Relaxed point defects in Ti5Al2C3 (R-3m)

Each is one defect in a periodic cell, named by the atoms that it adds and removes. Nearby atoms may have rearranged, and its site needn't be the most stable one. Unless it was free, the lattice is the bulk crystal's, which may come from another functional.

Sb in place of one Al atom (Al17C27SbTi45), relaxed in r2SCAN:
90
Lattice="-3.0635 3.5374 16.1781 -7.6588 -4.4218 16.1781 -1.5318 -0.8844 32.3563" pbc="T T T"
Ti -0.001 0 0.007
Ti -3.071 -1.773 6.941
Ti -1.552 0.898 6.939
C -1.529 -0.883 8.072
Al -3.065 -1.769 11.516
Al -1.527 0.882 11.512
Ti -4.595 -2.653 13.811
Ti -3.062 0.002 13.811
C -6.128 -3.538 14.886
C -4.596 -0.884 14.883
C -1.532 -0.885 14.883
C -3.064 1.769 14.886
Ti -3.064 -1.769 16.179
C -4.594 -2.653 17.465
C -3.064 -0.002 17.465
Ti -4.598 -0.886 18.544
Ti -1.533 -0.885 18.545
Ti -6.113 -3.529 18.551
Ti -3.066 1.748 18.552
Sb -7.658 -4.421 20.836
Al -3.061 -1.767 20.842
Al -6.088 -1.678 20.84
Al -4.652 0.807 20.84
Ti -6.106 -3.525 23.117
Ti -7.658 -0.874 23.119
Ti -4.593 -0.885 23.127
Ti -1.532 -0.884 23.127
Ti -3.062 1.745 23.117
C -7.658 -2.655 24.251
C -4.593 -2.652 24.276
C -6.126 0 24.273
C -3.063 -0.002 24.276
Ti -7.658 -4.421 25.398
Ti -6.131 -1.768 25.413
Ti -3.063 -1.768 25.418
Ti -4.596 0.889 25.413
Al -6.132 -3.54 27.69
Al -7.66 -0.885 27.694
Al -4.598 -0.883 27.693
Al -1.529 -0.883 27.693
Al -3.063 1.773 27.691
Ti -7.657 -4.421 29.987
Ti -9.19 -1.768 29.989
Ti -6.126 -1.769 29.986
Ti -3.062 -1.768 29.988
Ti -4.593 0.884 29.989
C -7.66 -2.653 31.063
C -4.595 -2.653 31.062
C -6.127 -0.001 31.061
C -3.063 -0.001 31.064
Ti -9.19 -3.536 32.357
Ti -6.127 -3.538 32.355
Ti -7.66 -0.887 32.357
Ti -4.595 -0.887 32.357
C -7.66 -4.422 33.645
C -6.128 -1.769 33.646
C -4.598 0.885 33.643
C -9.194 -1.768 33.662
C -3.062 -1.768 33.662
Ti -7.654 -2.659 34.728
Ti -4.604 -2.658 34.728
Ti -6.129 -0.001 34.723
Ti -3.083 0.009 34.73
Al -9.13 -3.616 37.018
Al -6.126 -3.537 37.017
Al -7.561 -0.896 37.018
Al -4.69 -0.895 37.018
Ti -7.649 -2.658 39.297
Ti -6.126 0.002 39.305
C -9.192 -1.767 40.429
C -7.659 -4.422 40.451
C -6.126 -1.768 40.451
C -4.596 0.886 40.454
Ti -9.187 -3.533 41.591
Ti -6.126 -3.537 41.594
Ti -7.661 -0.888 41.591
Ti -4.592 -0.888 41.591
Al -7.66 -2.653 43.872
Al -6.127 -0.003 43.871
Ti -9.19 -3.537 46.167
Ti -7.659 -0.883 46.164
C -9.191 -1.77 47.241
Ti -10.721 -2.653 48.536
Ti -7.662 -2.653 48.536
Ti -6.129 0.001 48.535
C -9.191 -3.541 49.84
C -7.66 -0.885 49.824
Ti -9.193 -1.762 50.906
Al -10.76 -2.562 53.196
Ti -10.717 -2.653 57.77
